Relaxed structures from a DFT study of WCl6 adsorbed on fluorinated α-Al2O3(0001), with 15.3 bridging F per nm²

They can include metastable forms and reference structures, such as a clean host or a free molecule. Learned potentials proposed many of the starting structures, and made any amorphous part.

A slab (Al42Cl6F42O42W), relaxed in r2SCAN+rVV10 with the first 28 atoms held:
133
Lattice="12.5758 0 0 -6.2879 10.891 0 0 0 27" pbc="T T F"
F 10.91 0.639 5
F 1.387 1.123 5.001
F 3.873 1.349 5.001
F 6.419 2.195 5.001
F 9.472 2.679 5
F -0.618 2.905 5
F 1.928 3.751 5
F 4.981 4.235 5
F 7.466 4.461 5
F -2.563 5.307 5
F 0.489 5.791 5
F 2.975 6.017 5
F 5.521 6.863 5
F -4.002 7.347 5
F -1.516 7.573 5
F 1.03 8.419 5.001
F 4.082 8.903 5
F 6.568 9.129 5
F -3.462 9.975 5
F -0.409 10.459 5
F 2.077 10.684 5
Al 5.391 1.038 5.824
Al 0.899 2.593 5.824
Al 8.984 4.149 5.824
Al 4.492 5.705 5.824
Al 0.001 7.261 5.824
Al -4.49 8.817 5.824
Al 3.594 10.373 5.824
Al 2.696 0.519 6.153
Al 10.78 2.075 6.152
Al 6.289 3.631 6.153
Al 1.797 5.186 6.152
Al -2.694 6.742 6.152
Al 5.39 8.298 6.152
Al 0.899 9.854 6.153
O 4.28 0.076 7.066
O 6.779 0.556 7.066
O 9.605 0.924 7.066
O -0.212 1.632 7.065
O 2.287 2.112 7.066
O 5.114 2.48 7.066
O 7.873 3.188 7.066
O 10.371 3.668 7.066
O 0.622 4.036 7.066
O 3.382 4.744 7.065
O 5.88 5.224 7.066
O 8.707 5.591 7.065
O -1.11 6.3 7.066
O 1.389 6.779 7.066
O 4.215 7.148 7.066
O 6.975 7.856 7.066
O -3.103 8.335 7.065
O -0.276 8.703 7.066
O 2.483 9.412 7.066
O 4.981 9.891 7.066
O -4.768 10.259 7.066
Al 0.001 0 7.88
Al 8.085 1.556 7.881
Al 3.594 3.112 7.88
Al -0.897 4.668 7.881
Al 7.187 6.224 7.881
Al 2.696 7.779 7.881
Al -1.796 9.335 7.88
Al 5.391 1.037 8.425
Al 0.899 2.594 8.425
Al 8.984 4.149 8.425
Al 4.492 5.706 8.426
Al 0.001 7.261 8.426
Al -4.491 8.816 8.425
Al 3.594 10.372 8.426
O 8.361 0.113 9.242
O 11.188 0.482 9.241
O 1.112 0.961 9.239
O 3.871 1.669 9.239
O 6.698 2.038 9.241
O 9.197 2.517 9.241
O -0.621 3.225 9.241
O 2.206 3.595 9.241
O 4.706 4.073 9.241
O 7.464 4.781 9.241
O -2.285 5.15 9.241
O 0.215 5.628 9.242
O 2.972 6.336 9.242
O 5.799 6.706 9.242
O 8.299 7.184 9.241
O -1.519 7.891 9.241
O 1.307 8.262 9.242
O 3.807 8.741 9.242
O 6.565 9.448 9.241
O -3.183 9.817 9.239
O -0.683 10.296 9.241
Al 2.696 0.519 10.158
Al 10.78 2.075 10.161
Al 6.29 3.631 10.161
Al 1.798 5.186 10.164
Al -2.694 6.741 10.161
Al 5.391 8.299 10.164
Al 0.899 9.854 10.164
Al 0.001 0 10.475
Al 8.085 1.556 10.477
Al 3.594 3.112 10.475
Al -0.897 4.668 10.476
Al 7.187 6.224 10.476
Al 2.696 7.779 10.477
Al -1.796 9.335 10.475
F 7.055 0.402 11.312
F 9.6 1.243 11.31
F -0.484 1.47 11.308
F 2.563 1.957 11.304
F 5.111 2.798 11.307
F 7.6 3.025 11.31
F -1.926 3.513 11.31
F 0.617 4.353 11.311
F 3.109 4.579 11.312
F 6.158 5.069 11.31
F 8.702 5.91 11.31
F -1.383 6.136 11.31
F 1.667 6.624 11.311
F 4.211 7.466 11.311
F 6.703 7.693 11.311
F -2.826 8.179 11.307
F -0.283 9.022 11.312
F 2.209 9.248 11.311
F 5.261 9.737 11.312
F -4.771 10.575 11.304
F -2.28 10.806 11.304
Cl 4.335 1.479 14.146
Cl 1.091 1.418 14.167
Cl -3.524 9.53 14.161
W 2.74 0.515 15.478
Cl 2.707 2.388 16.797
Cl -5.141 10.44 16.814
Cl -1.9 10.505 16.793

A slab (Al42Cl6F42O42W), relaxed in r2SCAN+rVV10 with the first 28 atoms held:
133
Lattice="12.5758 0 0 -6.2879 10.891 0 0 0 27" pbc="T T F"
F 10.91 0.639 5
F 1.387 1.123 5.001
F 3.873 1.349 5.001
F 6.419 2.195 5.001
F 9.472 2.679 5
F -0.618 2.905 5
F 1.928 3.751 5
F 4.981 4.235 5
F 7.466 4.461 5
F -2.563 5.307 5
F 0.489 5.791 5
F 2.975 6.017 5
F 5.521 6.863 5
F -4.002 7.347 5
F -1.516 7.573 5
F 1.03 8.419 5.001
F 4.082 8.903 5
F 6.568 9.129 5
F -3.462 9.975 5
F -0.409 10.459 5
F 2.077 10.684 5
Al 5.391 1.038 5.824
Al 0.899 2.593 5.824
Al 8.984 4.149 5.824
Al 4.492 5.705 5.824
Al 0.001 7.261 5.824
Al -4.49 8.817 5.824
Al 3.594 10.373 5.824
Al 2.696 0.519 6.153
Al 10.78 2.075 6.152
Al 6.289 3.631 6.153
Al 1.797 5.186 6.152
Al -2.694 6.742 6.152
Al 5.391 8.298 6.152
Al 0.899 9.854 6.153
O 4.28 0.076 7.066
O 6.778 0.557 7.066
O 9.605 0.924 7.065
O -0.211 1.632 7.065
O 2.287 2.112 7.066
O 5.113 2.48 7.066
O 7.873 3.188 7.065
O 10.371 3.668 7.065
O 0.622 4.036 7.064
O 3.382 4.744 7.065
O 5.88 5.224 7.066
O 8.706 5.592 7.065
O -1.11 6.3 7.065
O 1.389 6.78 7.066
O 4.215 7.148 7.066
O 6.975 7.856 7.066
O -3.102 8.336 7.066
O -0.276 8.704 7.066
O 2.483 9.412 7.066
O 4.982 9.891 7.065
O -4.768 10.259 7.066
Al 0.001 0 7.881
Al 8.085 1.557 7.881
Al 3.594 3.112 7.881
Al -0.897 4.668 7.879
Al 7.187 6.224 7.881
Al 2.696 7.78 7.881
Al -1.796 9.336 7.882
Al 5.39 1.038 8.426
Al 0.9 2.593 8.425
Al 8.984 4.15 8.425
Al 4.493 5.705 8.425
Al 0.001 7.262 8.425
Al -4.49 8.817 8.426
Al 3.593 10.373 8.425
O 8.362 0.114 9.242
O 11.189 0.482 9.24
O 1.113 0.961 9.242
O 3.87 1.669 9.243
O 6.697 2.039 9.242
O 9.197 2.518 9.239
O -0.62 3.226 9.238
O 2.207 3.595 9.24
O 4.706 4.074 9.242
O 7.464 4.781 9.242
O -2.285 5.151 9.24
O 0.215 5.63 9.24
O 2.973 6.337 9.241
O 5.799 6.706 9.242
O 8.299 7.185 9.242
O -1.519 7.892 9.242
O 1.308 8.263 9.242
O 3.808 8.741 9.242
O 6.565 9.448 9.242
O -3.184 9.818 9.243
O -0.684 10.297 9.243
Al 2.695 0.519 10.164
Al 10.78 2.075 10.157
Al 6.289 3.632 10.162
Al 1.799 5.188 10.16
Al -2.693 6.742 10.164
Al 5.391 8.298 10.163
Al 0.9 9.855 10.164
Al 0.001 0 10.476
Al 8.085 1.558 10.476
Al 3.594 3.112 10.476
Al -0.896 4.669 10.473
Al 7.188 6.224 10.476
Al 2.696 7.781 10.476
Al -1.795 9.336 10.477
F 7.058 0.403 11.312
F 9.601 1.244 11.306
F -0.484 1.471 11.304
F 2.564 1.959 11.312
F 5.109 2.799 11.31
F 7.6 3.027 11.309
F -1.926 3.514 11.302
F 0.621 4.354 11.303
F 3.108 4.581 11.31
F 6.159 5.069 11.31
F 8.702 5.909 11.311
F -1.382 6.135 11.311
F 1.667 6.625 11.309
F 4.21 7.466 11.311
F 6.701 7.693 11.311
F -2.824 8.18 11.311
F -0.28 9.023 11.311
F 2.211 9.249 11.312
F 5.259 9.737 11.31
F -4.774 10.579 11.312
F -2.282 10.804 11.312
Cl -0.017 3.033 14.096
Cl 10.704 0.375 14.219
Cl 9.317 3.309 14.175
W 10.895 2.281 15.48
Cl -1.487 4.188 16.738
Cl -0.111 1.254 16.798
Cl 9.243 1.524 16.878

A slab (Al42Cl6F42O42W), relaxed in r2SCAN+rVV10 with the first 28 atoms held:
133
Lattice="12.5758 0 0 -6.2879 10.891 0 0 0 27" pbc="T T F"
F 10.91 0.639 5
F 1.387 1.123 5.001
F 3.873 1.349 5.001
F 6.419 2.195 5.001
F 9.472 2.679 5
F -0.618 2.905 5
F 1.928 3.751 5
F 4.981 4.235 5
F 7.466 4.461 5
F -2.563 5.307 5
F 0.489 5.791 5
F 2.975 6.017 5
F 5.521 6.863 5
F -4.002 7.347 5
F -1.516 7.573 5
F 1.03 8.419 5.001
F 4.082 8.903 5
F 6.568 9.129 5
F -3.462 9.975 5
F -0.409 10.459 5
F 2.077 10.684 5
Al 5.391 1.038 5.824
Al 0.899 2.593 5.824
Al 8.984 4.149 5.824
Al 4.492 5.705 5.824
Al 0.001 7.261 5.824
Al -4.49 8.817 5.824
Al 3.594 10.373 5.824
Al 2.696 0.519 6.153
Al 10.78 2.075 6.153
Al 6.289 3.631 6.153
Al 1.797 5.186 6.152
Al -2.694 6.742 6.152
Al 5.39 8.298 6.153
Al 0.899 9.854 6.153
O 4.28 0.076 7.066
O 6.779 0.556 7.066
O 9.605 0.924 7.067
O -0.212 1.632 7.066
O 2.287 2.112 7.066
O 5.114 2.48 7.066
O 7.873 3.188 7.066
O 10.372 3.668 7.066
O 0.622 4.036 7.066
O 3.381 4.744 7.066
O 5.88 5.224 7.066
O 8.707 5.592 7.066
O -1.11 6.3 7.066
O 1.389 6.78 7.066
O 4.215 7.148 7.066
O 6.975 7.856 7.066
O -3.103 8.335 7.066
O -0.276 8.703 7.066
O 2.483 9.412 7.067
O 4.982 9.891 7.067
O -4.768 10.259 7.066
Al 0.001 0 7.882
Al 8.085 1.556 7.882
Al 3.594 3.112 7.881
Al -0.897 4.668 7.881
Al 7.187 6.224 7.881
Al 2.696 7.78 7.882
Al -1.796 9.335 7.881
Al 5.391 1.037 8.425
Al 0.899 2.593 8.426
Al 8.984 4.149 8.425
Al 4.492 5.706 8.425
Al 0.001 7.261 8.425
Al -4.491 8.816 8.425
Al 3.594 10.373 8.427
O 8.362 0.113 9.243
O 11.188 0.482 9.243
O 1.112 0.961 9.242
O 3.87 1.668 9.241
O 6.698 2.038 9.242
O 9.197 2.517 9.243
O -0.621 3.224 9.242
O 2.206 3.594 9.242
O 4.706 4.073 9.241
O 7.464 4.781 9.241
O -2.286 5.15 9.242
O 0.214 5.629 9.241
O 2.972 6.336 9.242
O 5.799 6.707 9.242
O 8.299 7.185 9.242
O -1.519 7.891 9.242
O 1.307 8.262 9.243
O 3.807 8.741 9.243
O 6.565 9.448 9.243
O -3.184 9.817 9.241
O -0.683 10.296 9.242
Al 2.696 0.518 10.161
Al 10.78 2.075 10.164
Al 6.289 3.631 10.161
Al 1.797 5.187 10.162
Al -2.694 6.742 10.164
Al 5.39 8.298 10.164
Al 0.899 9.854 10.164
Al 0.001 0 10.478
Al 8.085 1.557 10.478
Al 3.594 3.112 10.476
Al -0.898 4.668 10.476
Al 7.188 6.225 10.475
Al 2.696 7.779 10.478
Al -1.795 9.333 10.475
F 7.055 0.402 11.313
F 9.6 1.243 11.312
F -0.483 1.469 11.312
F 2.564 1.956 11.307
F 5.111 2.797 11.306
F 7.599 3.026 11.312
F -1.926 3.513 11.312
F 0.617 4.353 11.309
F 3.109 4.582 11.308
F 6.158 5.07 11.307
F 8.701 5.91 11.311
F -1.383 6.136 11.311
F 1.666 6.624 11.311
F 4.21 7.464 11.312
F 6.702 7.692 11.312
F -2.825 8.18 11.311
F -0.282 9.022 11.312
F 2.21 9.248 11.312
F 5.26 9.736 11.312
F -4.771 10.577 11.311
F -2.28 10.803 11.307
Cl 4.388 1.363 14.138
Cl 1.799 3.319 14.209
Cl 4.783 4.583 14.187
W 3.676 3.064 15.499
Cl 2.565 1.548 16.811
Cl 5.554 2.809 16.789
Cl 2.971 4.762 16.866

A slab (Al42Cl6F42O42W), relaxed in r2SCAN+rVV10 with the first 28 atoms held:
133
Lattice="12.5758 0 0 -6.2879 10.891 0 0 0 27" pbc="T T F"
F 10.91 0.639 5
F 1.387 1.123 5.001
F 3.873 1.349 5.001
F 6.419 2.195 5.001
F 9.472 2.679 5
F -0.618 2.905 5
F 1.928 3.751 5
F 4.981 4.235 5
F 7.466 4.461 5
F -2.563 5.307 5
F 0.489 5.791 5
F 2.975 6.017 5
F 5.521 6.863 5
F -4.002 7.347 5
F -1.516 7.573 5
F 1.03 8.419 5.001
F 4.082 8.903 5
F 6.568 9.129 5
F -3.462 9.975 5
F -0.409 10.459 5
F 2.077 10.684 5
Al 5.391 1.038 5.824
Al 0.899 2.593 5.824
Al 8.984 4.149 5.824
Al 4.492 5.705 5.824
Al 0.001 7.261 5.824
Al -4.49 8.817 5.824
Al 3.594 10.373 5.824
Al 2.696 0.519 6.153
Al 10.78 2.075 6.152
Al 6.289 3.631 6.153
Al 1.797 5.186 6.152
Al -2.694 6.742 6.152
Al 5.39 8.298 6.152
Al 0.899 9.854 6.153
O 4.28 0.076 7.066
O 6.779 0.556 7.066
O 9.605 0.924 7.066
O -0.212 1.632 7.066
O 2.287 2.112 7.066
O 5.114 2.48 7.066
O 7.873 3.188 7.066
O 10.371 3.668 7.066
O 0.622 4.036 7.066
O 3.382 4.744 7.065
O 5.88 5.224 7.065
O 8.707 5.591 7.065
O -1.11 6.3 7.066
O 1.389 6.779 7.065
O 4.215 7.148 7.065
O 6.975 7.856 7.065
O -3.103 8.336 7.065
O -0.276 8.703 7.066
O 2.484 9.412 7.066
O 4.982 9.892 7.066
O -4.768 10.259 7.066
Al 0.001 0 7.881
Al 8.085 1.556 7.881
Al 3.594 3.112 7.88
Al -0.898 4.668 7.881
Al 7.187 6.224 7.88
Al 2.696 7.779 7.88
Al -1.796 9.335 7.881
Al 5.391 1.037 8.425
Al 0.899 2.594 8.425
Al 8.983 4.149 8.425
Al 4.493 5.705 8.425
Al 0.001 7.261 8.425
Al -4.491 8.817 8.425
Al 3.594 10.373 8.426
O 8.362 0.112 9.242
O 11.189 0.482 9.242
O 1.112 0.961 9.241
O 3.87 1.67 9.24
O 6.697 2.038 9.242
O 9.197 2.517 9.242
O -0.621 3.225 9.242
O 2.205 3.594 9.241
O 4.706 4.073 9.241
O 7.462 4.78 9.24
O -2.285 5.15 9.24
O 0.214 5.629 9.241
O 2.973 6.336 9.24
O 5.799 6.706 9.241
O 8.298 7.184 9.24
O -1.52 7.892 9.241
O 1.308 8.262 9.241
O 3.808 8.741 9.242
O 6.565 9.448 9.242
O -3.184 9.818 9.241
O -0.684 10.296 9.241
Al 2.695 0.52 10.16
Al 10.78 2.075 10.164
Al 6.289 3.63 10.162
Al 1.798 5.186 10.161
Al -2.695 6.742 10.159
Al 5.392 8.298 10.163
Al 0.899 9.854 10.162
Al 0.002 0 10.477
Al 8.085 1.555 10.477
Al 3.594 3.112 10.476
Al -0.897 4.668 10.476
Al 7.186 6.223 10.474
Al 2.698 7.78 10.474
Al -1.797 9.335 10.477
F 7.056 0.4 11.311
F 9.6 1.243 11.311
F -0.484 1.469 11.311
F 2.564 1.958 11.309
F 5.108 2.798 11.31
F 7.599 3.024 11.31
F -1.926 3.514 11.311
F 0.617 4.357 11.312
F 3.108 4.581 11.31
F 6.158 5.068 11.31
F 8.701 5.904 11.303
F -1.384 6.138 11.308
F 1.67 6.624 11.307
F 4.211 7.466 11.31
F 6.703 7.691 11.311
F -2.829 8.18 11.307
F -0.28 9.019 11.307
F 2.209 9.246 11.312
F 5.261 9.736 11.311
F -4.771 10.578 11.31
F -2.279 10.811 11.303
Cl 0.205 7.151 14.043
Cl -1.889 9.62 14.231
Cl -2.971 6.564 14.297
W -1.443 7.765 15.507
Cl 0.084 8.972 16.716
Cl -1 5.916 16.786
Cl -3.092 8.387 16.974
